Relaxed structures: Pnma LaInO3(110) on R-3m Al4C3(0001)

1 cell of LaInO3(110) on 6 of Al4C3(0001), with [001] along [10-10]; the film is strained by +0.8% and −1.5% in the plane and +0.3% along its normal. The learned potential PET-MAD placed the film on the substrate, for up to three pairs of terminations. DFT then relaxed up to 6 Å on each side of the interface, with the rest of the substrate held and the rest of the film rigid, and the same atoms of each slab alone.

The interface (72 Al, 54 C, 16 In, 16 La and 48 O atoms), relaxed in r2SCAN+rVV10:
206
Lattice="0 5.7685 0 -9.9913 0 0 0 0 57.6" pbc="T T F"
Al -6.662 1.918 6.834
Al -3.332 1.918 6.834
Al -0.002 1.918 6.834
Al -8.328 4.802 6.834
Al -4.997 4.802 6.834
Al -1.667 4.802 6.834
C -8.328 2.879 7.071
C -4.997 2.879 7.071
C -1.667 2.879 7.071
C -6.663 5.763 7.071
C -3.332 5.763 7.071
C -0.002 5.763 7.071
Al -8.324 2.881 9.013
Al -4.994 2.881 9.013
Al -1.663 2.881 9.013
Al -9.989 5.765 9.013
Al -6.659 5.765 9.013
Al -3.328 5.765 9.013
C -6.661 1.919 10.02
C -3.33 1.919 10.02
C 0 1.919 10.02
C -8.326 4.804 10.02
C -4.996 4.804 10.02
C -1.665 4.804 10.02
Al -8.325 0.957 11.001
Al -4.994 0.957 11.001
Al -1.664 0.957 11.001
Al -9.99 3.841 11.001
Al -6.66 3.841 11.001
Al -3.329 3.841 11.001
C -8.326 0.961 12.91
C -4.996 0.961 12.91
C -1.665 0.961 12.91
C -6.661 3.846 12.91
C -3.33 3.846 12.91
C 0 3.846 12.91
Al -6.661 1.923 13.247
Al -3.33 1.923 13.247
Al 0 1.923 13.247
Al -8.326 4.807 13.247
Al -4.996 4.807 13.247
Al -1.665 4.807 13.247
Al -8.326 0.961 15.066
Al -4.996 0.961 15.066
Al -1.665 0.961 15.066
Al -6.661 3.846 15.066
Al -3.33 3.846 15.066
Al 0 3.846 15.066
C -6.661 1.923 15.403
C -3.33 1.923 15.403
C 0 1.923 15.403
C -8.326 4.807 15.403
C -4.996 4.807 15.403
C -1.665 4.807 15.403
Al -6.661 1.923 17.315
Al -3.33 1.923 17.315
Al 0 1.923 17.315
Al -8.326 4.807 17.315
Al -4.996 4.807 17.315
Al -1.665 4.807 17.315
C -8.326 0.961 18.306
C -4.996 0.961 18.306
C -1.665 0.961 18.306
C -6.661 3.846 18.306
C -3.33 3.846 18.306
C 0 3.846 18.306
Al -6.661 0 19.297
Al -3.33 0 19.297
Al 0 0 19.297
Al -8.326 2.884 19.297
Al -4.996 2.884 19.297
Al -1.665 2.884 19.297
C -6.661 0 21.209
C -3.33 0 21.209
C 0 0 21.209
C -8.326 2.884 21.209
C -4.996 2.884 21.209
C -1.665 2.884 21.209
Al -8.326 0.961 21.547
Al -4.996 0.961 21.547
Al -1.665 0.961 21.547
Al -6.661 3.846 21.547
Al -3.33 3.846 21.547
Al 0 3.846 21.547
Al -6.661 0 23.365
Al -3.33 0 23.365
Al 0 0 23.365
Al -8.326 2.884 23.365
Al -4.996 2.884 23.365
Al -1.665 2.884 23.365
C -8.326 0.961 23.703
C -4.996 0.961 23.703
C -1.665 0.961 23.703
C -6.661 3.846 23.703
C -3.33 3.846 23.703
C 0 3.846 23.703
Al -4.968 0.923 25.609
Al -1.675 0.944 25.609
Al -8.345 1.016 25.609
Al 0 3.81 25.632
Al -6.63 3.888 25.613
Al -3.349 3.857 25.623
C -6.634 0.018 26.581
C -8.346 2.888 26.64
C -4.968 2.913 26.58
C -1.658 2.865 26.613
C -3.335 5.755 26.625
C -0.019 5.764 26.584
Al -6.568 1.954 27.509
Al -0.108 1.782 27.645
Al -3.327 1.931 27.589
Al -1.655 4.782 27.635
Al -8.314 4.931 27.563
Al -5.027 4.811 27.717
Al -8.381 2.89 29.277
C -6.639 2.119 29.377
C -3.289 1.903 29.497
C -8.266 4.829 29.455
C -9.968 1.82 29.618
C -1.677 4.752 29.572
C -5.054 4.865 29.713
Al -3.314 0.003 29.789
Al -1.636 2.83 29.781
Al -6.705 0.305 29.923
Al -4.916 2.852 29.955
Al -9.969 5.585 30.131
La -7.163 3.954 31.724
O -6.999 0.512 31.782
O -5.066 2.697 31.783
O -9.742 5.108 31.937
In -8.919 1.054 32.743
In -3.733 3.911 32.731
O -7.854 2.716 33.525
La -5.646 1.184 33.713
O -0.585 1.848 33.735
O -5.439 4.598 33.91
O -2.501 5.009 33.93
O -3.598 2.327 34.126
La -0.293 4.092 34.133
O -8.205 5.659 34.431
In -2.119 1.115 34.997
In -7.125 3.981 35.188
O -6.085 2.244 35.799
O -8.92 3.347 36.133
La -3.906 3.904 36.074
O -0.728 5.719 36.215
O -1.822 2.815 36.38
O -3.626 0.463 36.474
La -8.624 1.048 36.542
O -6.455 5.136 36.831
In -5.414 1.112 37.506
In -0.419 3.998 37.505
O -4.35 2.867 38.175
La -2.24 1.19 38.462
O -7.219 1.772 38.492
O -8.99 5.133 38.675
O -0.127 2.259 38.757
O -1.917 4.648 38.929
La -6.867 4.088 38.965
O -4.773 5.756 39.253
In -8.696 1.112 39.921
In -3.703 3.998 39.92
O -2.631 2.237 40.588
O -5.489 3.348 40.911
La -0.54 3.903 40.876
O -7.276 5.738 41.087
O -8.407 2.861 41.167
O -0.185 0.453 41.351
La -5.161 1.037 41.38
O -3.058 5.128 41.667
In -1.99 1.112 42.338
In -6.986 3.998 42.336
O -0.926 2.867 43.006
La -8.808 1.19 43.293
O -3.794 1.772 43.323
O -5.566 5.133 43.506
O -6.694 2.259 43.588
La -3.442 4.088 43.796
O -8.483 4.648 43.761
O -1.349 5.756 44.084
In -5.272 1.112 44.753
In -0.279 3.998 44.751
O -9.219 2.236 45.367
O -2.091 3.352 45.744
La -7.059 3.929 45.657
O -3.875 5.699 45.909
O -4.956 2.841 46.033
O -6.779 0.467 46.141
La -1.773 1.038 46.166
O -9.603 5.147 46.474
In -8.573 1.144 47.084
In -3.555 3.976 47.27
O -7.552 2.906 47.724
La -5.431 1.143 48.124
O -0.31 1.887 48.153
O -2.054 5.175 48.18
O -3.232 2.1 48.355
La -9.922 4.202 48.646
O -5.104 4.656 48.588
O -7.891 5.741 48.873
In -1.844 1.092 49.419
In -6.773 3.845 49.467
O -6.185 1.941 50.179
O -8.582 3.473 50.519
O -0.469 0.336 50.635
La -8.346 1.225 50.775

The strained slab of Pnma LaInO3(110) alone (16 In, 16 La and 48 O atoms), relaxed in r2SCAN+rVV10:
80
Lattice="0 5.7685 0 -9.9913 0 0 0 0 33.6" pbc="T T F"
O -5.154 3.223 7.233
La -7.274 4.142 7.19
O -7.079 0.631 7.394
O -9.481 4.853 7.737
In -8.896 0.984 8.446
In -3.816 3.976 8.487
O -7.783 2.854 9.053
La -5.74 1.31 9.297
O -0.579 1.79 9.324
O -2.448 5 9.561
O -3.62 2.3 9.73
O -5.396 4.76 9.705
La -0.248 4.046 9.784
O -8.118 0.021 10.177
In -2.122 1.104 10.644
In -7.1 4.035 10.832
O -6.062 2.282 11.448
O -8.893 3.363 11.771
La -3.894 3.928 11.761
O -0.723 5.735 11.886
O -1.801 2.817 12.012
O -3.591 0.473 12.162
La -8.614 1.062 12.251
O -6.439 5.14 12.531
In -5.396 1.123 13.165
In -0.401 4.009 13.164
O -4.331 2.878 13.834
La -2.222 1.201 14.121
O -7.2 1.783 14.15
O -8.972 5.145 14.334
O -0.108 2.271 14.416
La -6.848 4.1 14.624
O -1.898 4.659 14.588
O -4.755 5.768 14.912
In -8.678 1.124 15.58
In -3.684 4.009 15.579
O -2.613 2.248 16.247
La -0.521 3.915 16.535
O -5.471 3.359 16.57
O -7.258 5.75 16.746
O -8.388 2.872 16.826
O -0.166 0.465 17.01
La -5.143 1.048 17.039
O -3.04 5.139 17.326
In -1.971 1.123 17.997
In -6.968 4.009 17.995
O -0.907 2.878 18.665
La -8.789 1.201 18.952
O -3.776 1.783 18.982
O -6.675 2.271 19.247
O -5.547 5.145 19.165
O -8.465 4.659 19.419
La -3.424 4.1 19.455
O -1.33 5.768 19.743
In -5.254 1.124 20.412
In -0.26 4.009 20.41
O -9.2 2.247 21.026
La -7.041 3.941 21.316
O -2.072 3.364 21.403
O -3.856 5.71 21.568
O -4.938 2.852 21.692
O -6.76 0.478 21.8
La -1.755 1.049 21.825
O -9.585 5.158 22.133
In -8.554 1.155 22.743
In -3.536 3.987 22.929
O -7.534 2.918 23.383
La -5.412 1.155 23.783
O -0.291 1.898 23.812
O -2.036 5.187 23.839
O -3.213 2.111 24.014
O -5.086 4.667 24.247
La -9.904 4.214 24.305
O -7.873 5.753 24.532
In -1.826 1.103 25.078
In -6.755 3.857 25.126
O -6.167 1.953 25.838
O -8.564 3.484 26.177
O -0.45 0.348 26.294
La -8.327 1.236 26.434

The interface (72 Al, 54 C, 16 In, 16 La and 48 O atoms), relaxed in r2SCAN+rVV10:
206
Lattice="0 5.7685 0 -9.9913 0 0 0 0 57.6" pbc="T T F"
Al -6.662 1.918 6.814
Al -3.332 1.918 6.814
Al -0.002 1.918 6.814
Al -8.328 4.802 6.814
Al -4.997 4.802 6.814
Al -1.667 4.802 6.814
C -8.328 2.879 7.051
C -4.997 2.879 7.051
C -1.667 2.879 7.051
C -6.663 5.763 7.051
C -3.332 5.763 7.051
C -0.002 5.763 7.051
Al -8.324 2.881 8.993
Al -4.994 2.881 8.993
Al -1.663 2.881 8.993
Al -9.989 5.765 8.993
Al -6.659 5.765 8.993
Al -3.328 5.765 8.993
C -6.661 1.919 9.999
C -3.33 1.919 9.999
C 0 1.919 9.999
C -8.326 4.804 9.999
C -4.996 4.804 9.999
C -1.665 4.804 9.999
Al -8.325 0.957 10.981
Al -4.994 0.957 10.981
Al -1.664 0.957 10.981
Al -9.99 3.841 10.981
Al -6.66 3.841 10.981
Al -3.329 3.841 10.981
C -8.326 0.961 12.89
C -4.996 0.961 12.89
C -1.665 0.961 12.89
C -6.661 3.846 12.89
C -3.33 3.846 12.89
C 0 3.846 12.89
Al -6.661 1.923 13.227
Al -3.33 1.923 13.227
Al 0 1.923 13.227
Al -8.326 4.807 13.227
Al -4.996 4.807 13.227
Al -1.665 4.807 13.227
Al -8.326 0.961 15.046
Al -4.996 0.961 15.046
Al -1.665 0.961 15.046
Al -6.661 3.846 15.046
Al -3.33 3.846 15.046
Al 0 3.846 15.046
C -6.661 1.923 15.383
C -3.33 1.923 15.383
C 0 1.923 15.383
C -8.326 4.807 15.383
C -4.996 4.807 15.383
C -1.665 4.807 15.383
Al -6.661 1.923 17.295
Al -3.33 1.923 17.295
Al 0 1.923 17.295
Al -8.326 4.807 17.295
Al -4.996 4.807 17.295
Al -1.665 4.807 17.295
C -8.326 0.961 18.286
C -4.996 0.961 18.286
C -1.665 0.961 18.286
C -6.661 3.846 18.286
C -3.33 3.846 18.286
C 0 3.846 18.286
Al -6.661 0 19.277
Al -3.33 0 19.277
Al 0 0 19.277
Al -8.326 2.884 19.277
Al -4.996 2.884 19.277
Al -1.665 2.884 19.277
C -6.661 0 21.19
C -3.33 0 21.19
C 0 0 21.19
C -8.326 2.884 21.19
C -4.996 2.884 21.19
C -1.665 2.884 21.19
Al -8.326 0.961 21.527
Al -4.996 0.961 21.527
Al -1.665 0.961 21.527
Al -6.661 3.846 21.527
Al -3.33 3.846 21.527
Al 0 3.846 21.527
Al -6.661 0 23.345
Al -3.33 0 23.345
Al 0 0 23.345
Al -8.326 2.884 23.345
Al -4.996 2.884 23.345
Al -1.665 2.884 23.345
C -8.326 0.961 23.683
C -4.996 0.961 23.683
C -1.665 0.961 23.683
C -6.661 3.846 23.683
C -3.33 3.846 23.683
C 0 3.846 23.683
Al -8.35 0.974 25.59
Al -4.96 0.951 25.598
Al -1.677 0.989 25.598
Al -9.984 3.822 25.594
Al -3.355 3.818 25.603
Al -6.636 3.873 25.594
C -9.981 0.025 26.573
C -3.342 0.007 26.586
C -8.346 2.886 26.588
C -4.98 2.889 26.597
C -1.66 2.861 26.603
C -6.653 5.765 26.564
Al -6.639 1.921 27.52
Al -8.324 4.812 27.537
Al -1.68 4.812 27.509
Al -0.026 1.922 27.632
Al -4.971 4.812 27.619
Al -3.322 1.926 27.708
C -6.69 1.893 29.415
C -1.632 4.849 29.368
C -8.321 4.794 29.466
C -5.012 4.82 29.555
Al -6.683 0.006 29.665
C -9.966 1.913 29.662
C -3.317 1.952 29.682
Al -8.283 2.893 29.663
Al -9.981 5.727 29.682
Al -5.138 2.899 29.963
Al -1.574 3.043 29.987
Al -3.272 5.658 29.964
O -5.436 2.887 31.828
O -3.182 5.413 31.823
O -1.345 3.276 31.87
La -3.318 1.939 32.186
In -9.963 1.902 32.513
In -4.971 4.771 32.643
O -8.652 0.499 33.176
La -6.819 1.993 33.699
O -1.617 1.258 33.853
La -1.514 4.697 33.944
O -4.756 0.796 33.983
O -6.5 4.325 34.046
O -3.631 3.7 34.07
O -9.304 3.19 34.167
In -8.321 4.939 34.947
In -3.237 1.923 35.215
O -7.273 0.879 35.756
La -5.146 4.92 36.036
O -0.119 5.493 35.961
O -1.82 3.082 36.286
O -3.035 0.206 36.395
La -9.712 2.047 36.446
O -4.792 2.61 36.508
O -7.645 3.726 36.723
In -6.571 1.971 37.479
In -1.576 4.854 37.477
O -5.507 0.216 38.147
La -3.398 1.893 38.434
O -8.376 1.311 38.464
O -0.156 3.718 38.647
O -1.284 0.824 38.729
O -3.074 4.204 38.901
La -8.024 4.763 38.937
O -5.93 3.095 39.225
In -9.853 1.971 39.893
In -4.86 4.854 39.892
O -3.789 0.846 40.56
La -1.697 4.948 40.848
O -6.647 5.504 40.883
O -9.564 0.222 41.139
O -8.433 3.113 41.06
O -1.342 2.63 41.324
La -6.318 2.046 41.352
O -4.215 3.723 41.639
In -3.147 1.971 42.31
In -8.143 4.854 42.309
O -2.083 0.216 42.978
O -4.952 1.311 43.295
La -9.965 1.893 43.265
O -6.723 3.718 43.478
O -7.851 0.824 43.56
O -9.641 4.204 43.733
La -4.6 4.763 43.768
O -2.506 3.095 44.056
In -6.429 1.971 44.725
In -1.436 4.854 44.723
O -0.347 0.864 45.418
La -8.289 4.962 45.645
O -3.211 5.494 45.713
O -4.953 3.096 45.783
O -6.163 0.192 45.985
La -2.852 2.041 46.178
O -7.858 2.658 46.235
O -0.742 3.757 46.422
In -4.714 4.756 47.077
In -9.665 2.064 47.194
O -8.659 0.266 47.829
O -1.469 1.428 48.125
La -6.491 1.691 48.227
O -3.237 3.64 48.246
O -4.388 0.74 48.259
O -6.118 3.963 48.525
La -1.223 4.854 48.532
O -9.293 3.332 49.013
In -7.908 4.739 49.34
In -3.013 1.803 49.548
O -6.742 0.32 50.228
O -2.499 5.67 50.326
La -4.605 4.791 50.405
O -4.326 2.643 50.819

The strained slab of Pnma LaInO3(110) alone (16 In, 16 La and 48 O atoms), relaxed in r2SCAN+rVV10:
80
Lattice="0 5.7685 0 -9.9913 0 0 0 0 33.6" pbc="T T F"
O -3.673 5.556 7.083
La -3.374 1.927 7.455
O -5.477 2.803 7.566
O -1.258 3.229 7.667
In -4.978 4.699 8.354
In -0.07 1.882 8.539
O -8.668 0.486 8.888
O -1.853 1.101 9.365
La -6.742 1.971 9.381
O -3.609 3.632 9.642
O -4.751 0.746 9.665
La -1.519 4.596 9.685
O -6.522 4.316 9.777
O -9.337 3.174 10.062
In -8.314 4.955 10.7
In -3.273 1.876 10.809
O -7.255 0.877 11.483
La -5.131 4.925 11.739
O -0.132 5.55 11.659
O -1.837 3.086 11.923
O -3.027 0.219 12.104
La -9.702 2.074 12.241
O -4.78 2.61 12.176
O -7.636 3.752 12.476
In -6.555 1.98 13.176
In -1.56 4.863 13.175
O -5.491 0.225 13.844
La -3.381 1.902 14.132
O -8.359 1.321 14.161
O -0.14 3.728 14.344
O -1.267 0.833 14.426
O -3.057 4.213 14.599
La -8.008 4.773 14.635
O -5.914 3.104 14.923
In -9.837 1.98 15.591
In -4.844 4.863 15.59
O -3.772 0.855 16.257
La -1.68 4.958 16.545
O -6.63 5.513 16.581
O -9.548 0.232 16.837
O -8.417 3.123 16.757
O -1.326 2.639 17.021
La -6.302 2.056 17.05
O -4.199 3.733 17.337
In -3.131 1.98 18.008
In -8.127 4.863 18.006
O -2.067 0.225 18.676
O -4.935 1.321 18.993
La -9.948 1.902 18.963
O -6.707 3.728 19.176
O -7.834 0.833 19.258
O -9.624 4.213 19.43
La -4.583 4.773 19.466
O -2.49 3.104 19.754
In -6.413 1.98 20.422
In -1.419 4.863 20.421
O -0.331 0.874 21.116
La -8.272 4.971 21.343
O -3.195 5.503 21.41
O -4.936 3.105 21.48
O -6.147 0.202 21.683
La -2.836 2.05 21.875
O -7.841 2.667 21.932
O -0.726 3.767 22.12
In -4.697 4.766 22.775
In -9.649 2.074 22.892
O -8.643 0.276 23.527
O -1.452 1.437 23.823
La -6.474 1.701 23.924
O -3.221 3.65 23.944
O -4.372 0.75 23.956
O -6.102 3.973 24.222
La -1.207 4.864 24.23
O -9.277 3.341 24.711
In -7.891 4.748 25.037
In -2.997 1.812 25.246
O -6.725 0.33 25.926
O -2.483 5.679 26.024
La -4.588 4.801 26.102
O -4.31 2.653 26.517
